Relaxed structures from a DFT study of S on C's site at the C core of the basal 30° Shockley partial in SiC (P63mc)

They can include metastable forms and reference structures, such as a clean host or a free molecule. Learned potentials proposed many of the starting structures, and made any amorphous part.

The defect in the dipole's cell (C447SSi448), relaxed in r2SCAN:
896
Lattice="19.1785 -20.1684 -0.681 18.2296 20.1684 0.7312 0 0 12.3107" pbc="T T T"
Si 20.824 -2.2 0.13
C 15.406 -0.332 0.076
Si 11.791 0.269 0.111
C 17.263 -17.957 0.194
Si 20.826 -17.331 0.2
C 20.901 -5.354 0.24
Si 19.11 -4.729 0.225
C 19.059 -2.835 0.153
C 24.436 -2.801 0.183
Si 15.492 -2.221 0.183
Si 26.211 -2.137 0.196
C 15.548 -15.434 0.286
C 20.881 -15.441 0.252
Si 19.108 -14.808 0.262
C 19.138 -12.913 0.291
C 24.497 -12.922 0.317
Si 15.583 -12.288 0.324
Si 20.923 -12.288 0.293
C 15.593 -10.404 0.322
C 20.932 -10.397 0.303
Si 17.369 -9.772 0.301
Si 22.714 -9.762 0.325
C 17.363 -7.879 0.282
C 22.708 -7.861 0.318
Si 15.584 -7.26 0.296
Si 20.921 -7.244 0.283
C 15.565 -5.374 0.265
Si 13.784 -4.751 0.306
Si 24.476 -4.697 0.277
C 13.738 -2.858 0.257
C 13.804 -12.904 0.363
C 10.258 -10.39 0.426
C 26.287 -10.403 0.387
Si 12.037 -9.773 0.374
C 12.034 -7.89 0.353
Si 10.255 -7.279 0.415
Si 26.286 -7.212 0.393
C 10.253 -5.404 0.423
C 26.282 -5.3 0.359
Si 10.23 -2.251 0.444
C 10.224 -0.471 0.401
Si 28.071 -9.769 0.453
C 28.067 -7.857 0.479
Si 8.48 -4.774 0.508
Si 29.894 -4.7 0.544
C 31.672 -5.351 0.598
C 8.478 -2.902 0.564
C 29.938 -2.802 0.604
C 3.216 -2.843 0.669
Si 4.996 -2.219 0.658
Si 31.75 -2.192 0.691
Si 8.664 0.259 0.742
C 5.064 -0.325 0.759
C 31.876 -0.298 0.838
Si 3.314 0.314 0.782
Si 35.412 0.321 0.841
Si 30.14 0.344 0.911
C 3.415 2.205 0.88
C 8.814 2.142 1.018
C 30.2 2.242 1.026
Si 7.035 2.799 0.954
Si 33.734 2.845 0.963
C 7.078 4.695 1.003
Si 5.295 5.344 0.97
Si 7.109 7.861 1.045
Si 28.479 2.972 1.142
Si 10.697 5.294 1.13
Si 32.015 5.375 1.07
C 10.69 7.211 1.128
C 28.49 4.828 1.163
Si 26.71 5.422 1.24
C 26.708 7.299 1.232
Si 12.473 7.854 1.209
Si 28.488 7.906 1.172
C 12.464 9.754 1.218
Si 24.926 10.4 1.228
C 24.928 12.282 1.224
Si 12.472 12.922 1.25
C 25.001 2.253 1.314
C 12.5 4.684 1.262
C 23.185 4.754 1.321
Si 16.081 5.351 1.328
Si 21.407 5.374 1.341
C 16.055 7.247 1.284
C 21.385 7.266 1.309
Si 17.83 7.877 1.305
Si 23.155 7.898 1.284
C 17.819 9.766 1.293
C 23.15 9.778 1.266
Si 14.248 10.39 1.263
Si 19.597 10.4 1.294
C 14.252 12.29 1.284
C 19.602 12.293 1.302
Si 17.826 12.915 1.31
Si 23.158 12.911 1.271
C 17.85 14.805 1.342
C 23.173 14.794 1.303
Si 16.078 15.438 1.341
Si 21.408 15.433 1.34
Si 25.078 0.353 1.436
C 14.352 2.188 1.421
C 19.714 2.216 1.425
Si 12.526 2.781 1.355
Si 17.926 2.837 1.424
Si 23.228 2.866 1.37
C 17.87 4.727 1.357
C 16.127 17.333 1.403
Si 17.915 17.964 1.421
C 23.349 -0.297 1.524
Si 19.816 0.321 1.53
C 17.991 19.859 1.501
C 18.069 -0.322 1.567
Si 14.486 0.291 1.604
C 19.922 -17.958 1.724
Si 18.159 -17.328 1.742
C 16.4 -2.848 1.721
C 21.736 -2.823 1.691
Si 18.157 -2.211 1.678
Si 23.506 -2.182 1.687
C 12.744 -0.356 1.692
C 18.21 -15.439 1.795
Si 16.442 -14.805 1.825
Si 21.785 -14.812 1.801
C 21.815 -12.914 1.83
Si 18.25 -12.29 1.835
C 18.26 -10.402 1.839
Si 20.039 -9.768 1.838
C 14.7 -7.886 1.844
C 20.033 -7.872 1.823
Si 18.251 -7.254 1.814
C 18.23 -5.366 1.776
C 23.585 -5.335 1.818
Si 16.447 -4.741 1.786
Si 21.787 -4.718 1.773
C 27.208 -2.722 1.816
Si 12.842 -2.235 1.806
C 16.469 -12.913 1.854
Si 12.923 -12.275 1.913
Si 23.603 -12.292 1.854
C 12.928 -10.398 1.904
C 23.609 -10.395 1.871
Si 14.705 -9.774 1.865
Si 25.394 -9.76 1.916
C 25.389 -7.848 1.921
Si 12.921 -7.272 1.88
Si 23.6 -7.231 1.861
C 12.909 -5.394 1.862
Si 27.192 -4.655 1.904
Si 9.365 -9.774 1.972
C 9.362 -7.898 1.958
Si 7.589 -7.275 2.023
Si 28.966 -7.225 2.035
C 7.595 -5.401 2.05
Si 11.132 -4.772 1.954
C 11.101 -2.891 1.977
C 28.976 -5.319 2.052
Si 5.835 -4.748 2.111
Si 7.643 -2.244 2.14
Si 29.051 -2.16 2.145
Si 32.579 -4.723 2.161
C 5.861 -2.857 2.176
C 32.628 -2.826 2.229
Si 2.342 -2.208 2.221
Si 34.426 -2.201 2.269
C 7.733 -0.354 2.264
C 2.409 -0.313 2.299
Si 0.657 0.319 2.32
Si 5.983 0.294 2.312
Si 27.636 0.551 2.347
C 34.513 -0.306 2.368
Si 32.756 0.329 2.404
Si 4.33 2.826 2.439
C 29.273 -0.294 2.455
C 6.103 2.184 2.458
C 32.84 2.219 2.497
C 4.385 4.718 2.493
Si 9.773 2.726 2.628
Si 31.089 2.861 2.567
C 9.79 4.647 2.635
C 31.123 4.75 2.614
Si 7.997 5.31 2.566
C 8.006 7.222 2.589
C 27.62 2.37 2.705
Si 29.369 5.419 2.694
C 29.376 7.296 2.702
Si 9.792 7.848 2.657
C 9.787 9.754 2.682
Si 11.569 10.392 2.748
Si 25.853 2.919 2.824
C 25.828 4.792 2.797
Si 13.398 5.328 2.8
Si 24.055 5.398 2.844
C 13.377 7.231 2.762
C 18.723 7.256 2.85
C 24.044 7.283 2.821
Si 15.156 7.866 2.811
Si 20.495 7.886 2.846
Si 25.818 7.904 2.777
C 15.144 9.759 2.808
C 20.486 9.771 2.83
C 25.815 9.778 2.759
Si 16.926 10.395 2.83
Si 22.262 10.404 2.81
C 11.569 12.3 2.774
C 16.931 12.291 2.844
C 22.267 12.292 2.812
Si 15.151 12.915 2.832
Si 20.494 12.916 2.841
C 11.605 2.13 2.891
C 22.363 2.23 2.928
Si 15.248 2.824 2.945
Si 20.584 2.849 2.949
C 15.196 4.715 2.867
C 20.531 4.737 2.892
Si 18.75 5.362 2.888
C 15.176 14.807 2.864
C 20.514 14.802 2.873
Si 18.746 15.436 2.89
C 18.789 17.33 2.949
C 26.057 -0.247 2.99
Si 22.455 0.336 3.043
C 17.05 2.207 2.973
C 15.439 -0.336 3.13
C 20.711 -0.312 3.087
Si 17.173 0.311 3.087
C 19.06 -2.836 3.231
Si 20.823 -2.199 3.208
Si 11.786 0.236 3.248
C 17.262 -17.956 3.271
Si 20.825 -17.331 3.277
C 20.881 -15.44 3.33
Si 19.108 -14.808 3.339
C 15.573 -5.381 3.341
C 20.901 -5.355 3.318
Si 19.111 -4.73 3.303
C 13.764 -2.876 3.325
C 24.452 -2.788 3.26
Si 15.508 -2.224 3.252
Si 26.238 -2.118 3.28
C 15.549 -15.434 3.363
C 13.805 -12.904 3.44
C 19.138 -12.913 3.369
C 24.497 -12.923 3.395
Si 15.584 -12.289 3.4
Si 20.923 -12.289 3.37
C 15.594 -10.406 3.398
C 20.932 -10.398 3.38
Si 12.037 -9.778 3.45
Si 17.371 -9.774 3.378
Si 22.714 -9.763 3.403
C 12.035 -7.898 3.429
C 17.367 -7.882 3.359
C 22.708 -7.863 3.396
Si 15.588 -7.265 3.372
Si 20.921 -7.245 3.361
C 26.284 -5.3 3.435
Si 13.794 -4.764 3.377
Si 24.482 -4.69 3.355
C 10.256 -10.391 3.503
C 26.288 -10.404 3.465
Si 28.071 -9.769 3.531
Si 10.252 -7.294 3.484
Si 26.286 -7.212 3.47
C 10.247 -5.43 3.491
C 28.067 -7.857 3.556
Si 8.478 -4.79 3.586
Si 29.893 -4.701 3.627
Si 10.238 -2.325 3.587
C 31.671 -5.351 3.677
C 8.474 -2.917 3.654
C 3.209 -2.844 3.745
C 29.934 -2.804 3.695
Si 4.986 -2.218 3.731
Si 31.745 -2.188 3.776
C 5.047 -0.324 3.817
Si 3.305 0.314 3.848
C 31.856 -0.294 3.935
Si 8.579 0.254 3.863
Si 35.413 0.322 3.917
Si 30.1 0.352 4.006
C 3.413 2.205 3.957
Si 7.028 2.801 4.033
Si 33.734 2.846 4.04
Si 5.295 5.344 4.048
C 8.807 2.135 4.1
C 30.203 2.24 4.11
C 7.078 4.695 4.082
Si 32.015 5.374 4.147
Si 7.11 7.86 4.122
C 10.216 -0.515 4.154
Si 28.474 2.928 4.229
C 28.485 4.803 4.244
Si 10.7 5.294 4.201
C 10.691 7.21 4.205
Si 28.487 7.906 4.249
C 12.506 4.686 4.329
Si 26.712 5.415 4.318
C 26.709 7.295 4.309
Si 12.474 7.853 4.284
C 12.465 9.754 4.295
C 23.149 9.777 4.343
Si 14.249 10.39 4.34
Si 24.926 10.4 4.305
C 24.928 12.282 4.301
Si 12.472 12.922 4.327
Si 23.157 12.91 4.347
C 25.001 2.262 4.389
Si 12.541 2.789 4.414
Si 23.228 2.866 4.445
C 17.871 4.727 4.434
C 23.184 4.755 4.398
Si 16.082 5.35 4.403
Si 21.407 5.374 4.419
C 16.055 7.247 4.361
C 21.385 7.266 4.387
Si 17.83 7.877 4.382
Si 23.154 7.898 4.361
C 17.818 9.766 4.371
Si 19.597 10.399 4.371
C 14.252 12.291 4.361
C 19.602 12.292 4.379
Si 17.826 12.915 4.388
C 17.849 14.804 4.419
C 23.171 14.792 4.378
Si 16.078 15.437 4.418
Si 21.406 15.432 4.416
Si 25.117 0.37 4.497
C 14.367 2.189 4.488
C 19.716 2.216 4.503
Si 17.928 2.838 4.5
C 16.127 17.333 4.479
Si 17.914 17.964 4.497
C 18.072 -0.322 4.646
C 23.368 -0.289 4.585
Si 14.551 0.293 4.642
Si 19.817 0.32 4.609
C 17.99 19.859 4.576
C 12.856 -0.372 4.719
C 19.92 -17.958 4.802
Si 18.158 -17.328 4.819
Si 21.788 -4.717 4.849
C 16.405 -2.85 4.799
C 21.739 -2.82 4.767
Si 18.16 -2.211 4.756
Si 23.51 -2.174 4.76
C 18.209 -15.439 4.873
Si 16.441 -14.805 4.903
Si 21.784 -14.81 4.879
C 16.468 -12.913 4.932
C 21.815 -12.913 4.908
Si 18.249 -12.29 4.913
Si 23.604 -12.294 4.932
C 18.26 -10.402 4.917
C 23.61 -10.396 4.949
Si 14.709 -9.781 4.942
Si 20.039 -9.768 4.916
C 14.71 -7.898 4.921
C 20.034 -7.873 4.901
Si 18.252 -7.255 4.892
Si 23.6 -7.231 4.937
C 12.935 -5.428 4.936
C 18.233 -5.367 4.854
C 23.586 -5.335 4.893
Si 16.45 -4.743 4.862
C 27.199 -2.732 4.897
Si 12.884 -2.267 4.863
Si 12.924 -12.276 4.99
C 12.93 -10.4 4.982
Si 25.394 -9.76 4.993
C 9.361 -7.902 5.036
C 25.39 -7.848 4.999
Si 12.934 -7.293 4.955
Si 11.159 -4.848 5.007
Si 27.189 -4.659 4.982
C 11.175 -3.019 5.011
Si 9.364 -9.777 5.051
Si 7.588 -7.278 5.102
Si 28.965 -7.226 5.113
C 7.59 -5.404 5.129
C 28.973 -5.323 5.131
Si 5.826 -4.755 5.187
Si 32.581 -4.724 5.238
Si 7.602 -2.249 5.208
Si 29.022 -2.148 5.224
C 5.839 -2.868 5.251
C 32.633 -2.829 5.305
Si 2.339 -2.208 5.298
Si 34.429 -2.202 5.345
C 7.605 -0.359 5.325
C 2.406 -0.313 5.374
C 34.521 -0.307 5.443
Si 0.653 0.319 5.397
Si 5.913 0.301 5.382
C 29.161 -0.263 5.516
Si 32.769 0.331 5.473
C 6.091 2.187 5.536
Si 4.323 2.832 5.517
C 32.844 2.221 5.574
Si 31.093 2.863 5.641
C 4.383 4.721 5.571
Si 8.002 5.307 5.642
Si 9.798 2.73 5.694
C 9.797 4.647 5.71
C 31.124 4.752 5.691
C 8.008 7.22 5.667
Si 9.793 7.848 5.734
C 27.591 2.373 5.778
Si 29.37 5.421 5.763
C 13.377 7.232 5.838
C 29.376 7.297 5.777
C 9.787 9.754 5.76
C 25.814 9.777 5.836
Si 11.569 10.392 5.825
C 10.252 -0.524 5.91
Si 25.839 2.929 5.899
C 15.197 4.715 5.944
C 25.822 4.798 5.877
Si 13.4 5.331 5.873
Si 24.052 5.401 5.922
C 18.723 7.256 5.928
C 24.041 7.284 5.898
Si 15.156 7.867 5.888
Si 20.495 7.885 5.924
Si 25.817 7.903 5.854
C 15.144 9.759 5.885
C 20.486 9.771 5.908
Si 16.926 10.394 5.908
Si 22.262 10.403 5.888
C 11.569 12.299 5.852
C 16.931 12.291 5.922
C 22.267 12.291 5.89
Si 15.152 12.914 5.91
Si 20.494 12.915 5.919
C 15.177 14.806 5.942
C 25.95 -0.285 6.046
C 11.648 2.155 5.954
C 17.052 2.207 6.05
C 22.366 2.23 6.006
Si 15.253 2.826 6.017
Si 20.586 2.848 6.028
C 20.532 4.737 5.97
Si 18.75 5.362 5.966
C 20.513 14.801 5.95
Si 18.745 15.436 5.968
C 18.787 17.33 6.027
Si 22.466 0.336 6.113
Si 27.591 0.555 6.142
C 15.445 -0.337 6.205
C 20.718 -0.311 6.165
Si 11.891 0.265 6.166
Si 17.18 0.311 6.167
C 17.262 -17.956 6.35
C 19.061 -2.835 6.31
C 24.435 -2.8 6.339
Si 15.516 -2.226 6.33
Si 20.826 -2.199 6.286
Si 20.821 -17.329 6.354
C 15.548 -15.434 6.442
C 20.879 -15.439 6.407
Si 19.107 -14.807 6.417
C 19.138 -12.912 6.447
Si 20.922 -12.288 6.448
C 17.368 -7.882 6.437
Si 15.59 -7.267 6.45
Si 20.921 -7.244 6.438
C 15.576 -5.382 6.419
C 20.902 -5.354 6.396
Si 19.112 -4.73 6.381
Si 24.476 -4.697 6.433
C 13.769 -2.876 6.406
Si 26.21 -2.137 6.352
C 13.804 -12.904 6.519
C 24.5 -12.927 6.472
Si 15.584 -12.29 6.48
C 15.594 -10.407 6.478
C 20.932 -10.397 6.458
C 26.288 -10.405 6.542
Si 12.038 -9.78 6.528
Si 17.371 -9.774 6.456
Si 22.714 -9.762 6.48
C 12.036 -7.9 6.507
C 22.708 -7.861 6.473
Si 26.286 -7.212 6.548
C 26.282 -5.3 6.514
Si 13.799 -4.769 6.451
Si 10.264 -2.337 6.481
C 10.257 -10.392 6.582
Si 28.071 -9.769 6.608
C 28.067 -7.857 6.634
Si 10.252 -7.302 6.563
C 10.248 -5.438 6.561
Si 8.481 -4.787 6.655
Si 29.894 -4.7 6.7
C 8.489 -2.901 6.707
C 31.672 -5.351 6.754
C 3.205 -2.846 6.824
C 29.938 -2.802 6.76
Si 4.978 -2.221 6.807
Si 31.751 -2.192 6.847
Si 8.654 0.231 6.781
C 5.022 -0.327 6.897
Si 3.289 0.315 6.93
C 31.877 -0.297 6.994
Si 35.411 0.321 6.997
C 3.408 2.206 7.034
Si 30.14 0.344 7.066
Si 7.041 2.782 7.103
Si 33.733 2.846 7.118
Si 5.299 5.338 7.124
C 8.847 2.104 7.16
C 30.2 2.242 7.181
C 7.088 4.682 7.158
Si 32.014 5.374 7.225
Si 7.111 7.859 7.199
Si 28.479 2.972 7.297
C 28.49 4.828 7.318
Si 10.702 5.296 7.279
C 10.691 7.211 7.283
Si 28.487 7.903 7.328
C 12.509 4.697 7.408
Si 26.71 5.421 7.396
C 16.054 7.247 7.439
C 26.708 7.298 7.387
Si 12.474 7.853 7.362
Si 23.154 7.897 7.44
C 12.465 9.753 7.373
C 17.818 9.766 7.449
C 23.149 9.777 7.422
Si 14.249 10.39 7.418
Si 19.597 10.399 7.449
Si 24.926 10.398 7.383
C 14.253 12.29 7.439
C 24.927 12.279 7.378
Si 12.472 12.922 7.405
Si 23.156 12.908 7.426
C 25.001 2.253 7.47
Si 12.556 2.811 7.485
Si 23.227 2.866 7.526
C 17.869 4.727 7.513
C 23.184 4.754 7.477
Si 16.081 5.351 7.482
Si 21.407 5.374 7.497
C 21.385 7.265 7.465
Si 17.829 7.877 7.46
C 19.602 12.292 7.457
Si 17.826 12.915 7.466
C 17.849 14.804 7.498
C 23.168 14.79 7.457
Si 16.078 15.438 7.496
Si 21.403 15.43 7.494
Si 25.078 0.353 7.592
C 14.368 2.192 7.564
C 19.714 2.216 7.582
Si 17.926 2.838 7.579
C 16.126 17.333 7.558
Si 17.914 17.964 7.577
C 18.069 -0.321 7.728
C 23.348 -0.297 7.681
Si 14.542 0.296 7.704
Si 19.817 0.321 7.689
C 17.989 19.859 7.656
C 21.736 -2.823 7.848
Si 18.159 -2.21 7.837
Si 23.506 -2.182 7.843
C 12.798 -0.358 7.761
C 19.92 -17.958 7.88
Si 18.158 -17.328 7.897
C 18.231 -5.366 7.932
Si 16.448 -4.741 7.943
Si 21.786 -4.718 7.929
C 16.402 -2.846 7.881
Si 12.873 -2.258 7.933
C 18.209 -15.438 7.951
Si 16.442 -14.805 7.981
Si 21.783 -14.811 7.956
C 16.469 -12.913 8.011
C 21.815 -12.913 7.986
Si 18.249 -12.289 7.991
Si 23.604 -12.292 8.008
C 18.26 -10.402 7.995
C 23.609 -10.396 8.025
Si 14.707 -9.778 8.02
Si 20.039 -9.768 7.994
C 14.706 -7.892 7.998
C 20.033 -7.872 7.979
Si 12.928 -7.285 8.032
Si 18.251 -7.254 7.97
Si 23.599 -7.231 8.017
C 12.925 -5.41 8.011
C 23.585 -5.335 7.974
C 11.135 -2.943 8.04
C 27.208 -2.722 7.971
Si 12.923 -12.276 8.069
C 12.929 -10.399 8.061
Si 9.365 -9.775 8.131
Si 25.394 -9.76 8.071
C 9.363 -7.897 8.118
C 25.389 -7.849 8.076
Si 11.153 -4.822 8.059
Si 27.192 -4.655 8.059
Si 7.587 -7.28 8.177
Si 28.966 -7.225 8.191
C 7.59 -5.405 8.199
C 28.976 -5.319 8.207
Si 5.827 -4.753 8.262
Si 32.579 -4.723 8.317
C 5.852 -2.863 8.322
Si 7.622 -2.25 8.273
Si 29.051 -2.16 8.3
C 32.628 -2.826 8.385
Si 2.338 -2.208 8.377
Si 34.426 -2.201 8.425
C 7.67 -0.35 8.358
Si 5.931 0.295 8.429
C 2.403 -0.313 8.457
C 34.513 -0.306 8.524
Si 0.653 0.32 8.477
Si 27.636 0.551 8.503
C 29.273 -0.294 8.611
Si 32.757 0.329 8.56
C 6.098 2.184 8.608
Si 4.322 2.83 8.591
C 4.384 4.72 8.647
C 32.84 2.219 8.653
Si 31.089 2.861 8.722
Si 8.001 5.308 8.718
C 8.009 7.22 8.743
Si 9.791 2.726 8.771
C 9.798 4.641 8.787
C 31.123 4.75 8.77
Si 29.369 5.419 8.85
Si 9.793 7.849 8.812
C 9.787 9.754 8.837
C 27.62 2.37 8.861
C 13.377 7.234 8.918
C 29.376 7.296 8.859
Si 25.818 7.904 8.932
C 25.815 9.778 8.914
Si 11.57 10.392 8.903
C 11.569 12.299 8.929
C 11.668 2.183 9.04
Si 25.853 2.919 8.98
C 15.195 4.715 9.023
C 20.53 4.737 9.048
C 25.828 4.792 8.953
Si 13.4 5.335 8.957
Si 18.748 5.362 9.045
Si 24.055 5.398 9
C 18.722 7.256 9.006
C 24.044 7.283 8.976
Si 15.156 7.867 8.967
Si 20.495 7.885 9.002
C 15.145 9.76 8.963
C 20.486 9.771 8.986
Si 16.926 10.395 8.986
Si 22.262 10.403 8.966
C 16.931 12.291 9
C 22.267 12.291 8.969
Si 15.152 12.915 8.988
Si 20.494 12.915 8.997
C 15.176 14.807 9.02
C 20.513 14.801 9.029
Si 18.745 15.436 9.046
C 26.057 -0.247 9.145
C 17.047 2.207 9.129
C 22.361 2.23 9.084
Si 15.25 2.826 9.102
Si 20.582 2.849 9.106
C 18.787 17.33 9.105
S 10.194 -0.464 9.207
C 20.708 -0.311 9.246
Si 17.162 0.311 9.247
Si 22.453 0.336 9.2
C 15.411 -0.33 9.29
Si 12.098 0.366 9.302
C 17.262 -17.956 9.427
Si 20.824 -17.33 9.431
C 19.057 -2.834 9.39
C 24.452 -2.788 9.416
Si 15.501 -2.221 9.409
Si 20.821 -2.199 9.366
Si 26.239 -2.118 9.436
C 15.549 -15.434 9.519
C 20.88 -15.44 9.485
Si 19.107 -14.808 9.495
C 19.138 -12.913 9.525
C 24.497 -12.92 9.55
Si 20.923 -12.288 9.526
C 20.932 -10.397 9.536
Si 17.37 -9.772 9.534
C 17.365 -7.879 9.515
Si 15.586 -7.262 9.528
Si 20.921 -7.244 9.517
C 15.568 -5.376 9.497
C 20.9 -5.354 9.475
Si 13.788 -4.759 9.534
Si 19.11 -4.729 9.46
Si 24.482 -4.69 9.51
C 13.748 -2.864 9.482
C 13.805 -12.904 9.597
Si 15.584 -12.289 9.557
C 15.593 -10.405 9.556
C 26.288 -10.404 9.619
Si 12.037 -9.774 9.606
Si 22.714 -9.763 9.558
C 12.035 -7.891 9.585
C 22.707 -7.862 9.551
Si 10.256 -7.283 9.641
Si 26.286 -7.212 9.625
C 10.254 -5.399 9.641
C 26.284 -5.3 9.59
Si 10.251 -2.55 9.636
C 10.257 -10.388 9.66
Si 28.071 -9.769 9.686
C 28.068 -7.856 9.711
Si 8.461 -4.806 9.737
C 31.671 -5.351 9.832
Si 29.893 -4.701 9.782
C 8.463 -2.922 9.789
C 29.934 -2.804 9.85
C 3.212 -2.844 9.9
Si 4.989 -2.219 9.886
Si 31.745 -2.188 9.931
C 5.053 -0.323 9.971
Si 3.305 0.314 10.005
Si 8.407 0.349 10.002
C 31.856 -0.294 10.09
Si 35.414 0.321 10.074
C 3.413 2.205 10.111
Si 30.1 0.352 10.162
C 8.806 2.155 10.247
Si 7.009 2.824 10.185
Si 33.734 2.846 10.195
C 7.076 4.705 10.235
Si 5.29 5.349 10.202
C 30.203 2.24 10.265
Si 32.015 5.375 10.303
Si 7.11 7.86 10.277
Si 28.474 2.929 10.384
C 28.485 4.804 10.4
Si 10.699 5.298 10.363
C 10.69 7.212 10.36
Si 12.474 7.853 10.442
Si 28.487 7.907 10.406
C 25.001 2.262 10.544
C 12.507 4.704 10.493
Si 26.712 5.416 10.474
C 16.053 7.246 10.518
C 21.385 7.266 10.542
C 26.709 7.296 10.465
Si 17.829 7.877 10.538
Si 23.155 7.898 10.517
C 12.465 9.753 10.451
C 17.818 9.766 10.527
C 23.15 9.778 10.499
Si 14.249 10.39 10.496
Si 19.597 10.399 10.527
Si 24.926 10.401 10.461
C 14.252 12.29 10.517
C 19.602 12.292 10.535
C 24.929 12.283 10.457
Si 12.472 12.922 10.483
Si 17.826 12.915 10.544
Si 23.157 12.91 10.504
C 23.172 14.793 10.535
Si 12.548 2.824 10.604
Si 23.228 2.867 10.601
C 17.868 4.726 10.591
C 23.184 4.755 10.554
Si 16.079 5.35 10.562
Si 21.407 5.374 10.574
C 17.85 14.804 10.576
Si 16.078 15.438 10.574
Si 21.406 15.432 10.572
C 16.127 17.333 10.636
C 23.369 -0.289 10.741
Si 25.117 0.37 10.652
C 14.361 2.195 10.65
C 19.711 2.216 10.66
Si 17.923 2.837 10.659
Si 17.915 17.964 10.655
C 17.992 19.859 10.735
C 18.055 -0.321 10.807
Si 14.525 0.299 10.832
Si 19.808 0.32 10.767
C 21.74 -2.82 10.922
Si 18.151 -2.21 10.915
Si 23.51 -2.174 10.915
C 12.787 -0.344 10.9
C 19.923 -17.959 10.958
Si 18.159 -17.329 10.975
C 18.21 -15.439 11.029
Si 21.783 -14.81 11.034
Si 18.249 -7.252 11.048
C 18.227 -5.364 11.01
C 23.586 -5.335 11.048
Si 16.442 -4.738 11.021
Si 21.788 -4.717 11.005
C 16.391 -2.843 10.959
Si 12.858 -2.24 11.023
Si 16.442 -14.805 11.058
C 16.469 -12.912 11.088
C 21.814 -12.912 11.063
Si 12.924 -12.274 11.146
Si 18.249 -12.289 11.068
Si 23.603 -12.291 11.087
C 12.929 -10.396 11.138
C 18.26 -10.401 11.073
C 23.609 -10.395 11.104
Si 14.706 -9.775 11.098
Si 20.039 -9.767 11.072
Si 25.394 -9.76 11.149
C 14.703 -7.888 11.076
C 20.032 -7.871 11.057
Si 12.926 -7.277 11.113
Si 23.6 -7.23 11.093
C 12.919 -5.401 11.094
Si 27.19 -4.659 11.138
C 27.199 -2.732 11.052
Si 9.367 -9.769 11.208
C 9.366 -7.887 11.194
C 25.39 -7.848 11.154
Si 11.147 -4.804 11.185
C 11.129 -2.929 11.184
Si 7.588 -7.277 11.259
Si 28.965 -7.226 11.269
C 7.592 -5.403 11.287
C 28.973 -5.323 11.286
Si 5.829 -4.751 11.343
Si 32.581 -4.724 11.394
C 5.855 -2.861 11.402
Si 7.625 -2.245 11.376
Si 29.022 -2.148 11.379
C 32.633 -2.829 11.46
Si 2.345 -2.208 11.455
Si 34.429 -2.201 11.501
C 7.65 -0.353 11.499
C 2.419 -0.312 11.536
Si 5.928 0.303 11.54
C 34.521 -0.307 11.599
Si 0.661 0.319 11.555
Si 32.769 0.331 11.628
C 29.161 -0.263 11.672
C 6.092 2.191 11.689
C 32.844 2.221 11.73
Si 4.322 2.833 11.672
C 4.382 4.723 11.725
Si 31.093 2.864 11.796
C 31.124 4.752 11.847
Si 7.998 5.313 11.801
C 8.006 7.224 11.822
C 27.591 2.373 11.933
Si 9.788 2.732 11.874
C 9.791 4.65 11.865
Si 29.37 5.422 11.919
C 29.377 7.298 11.933
Si 9.792 7.849 11.89
C 9.787 9.755 11.915
C 25.822 4.799 12.032
Si 13.397 5.333 12.044
C 13.376 7.234 11.999
Si 15.156 7.867 12.046
Si 25.818 7.906 12.009
C 15.144 9.76 12.041
C 25.817 9.781 11.991
Si 11.569 10.392 11.981
Si 22.262 10.404 12.044
C 11.569 12.299 12.007
C 22.267 12.293 12.046
C 11.628 2.164 12.113
Si 25.839 2.93 12.054
C 15.193 4.714 12.104
C 20.532 4.737 12.125
Si 18.75 5.362 12.122
Si 24.052 5.402 12.077
C 18.723 7.256 12.083
C 24.043 7.286 12.054
Si 20.495 7.886 12.079
C 20.487 9.772 12.064
Si 16.926 10.395 12.063
C 16.931 12.291 12.077
Si 15.152 12.914 12.066
Si 20.494 12.916 12.075
C 15.177 14.806 12.097
C 20.515 14.803 12.107
Si 18.747 15.436 12.124
C 25.951 -0.285 12.201
C 17.043 2.206 12.21
C 22.365 2.23 12.161
Si 15.243 2.824 12.189
Si 20.585 2.848 12.183
C 18.791 17.331 12.183
C 20.716 -0.311 12.317
Si 17.155 0.311 12.333
Si 22.464 0.336 12.267
Si 27.591 0.555 12.297
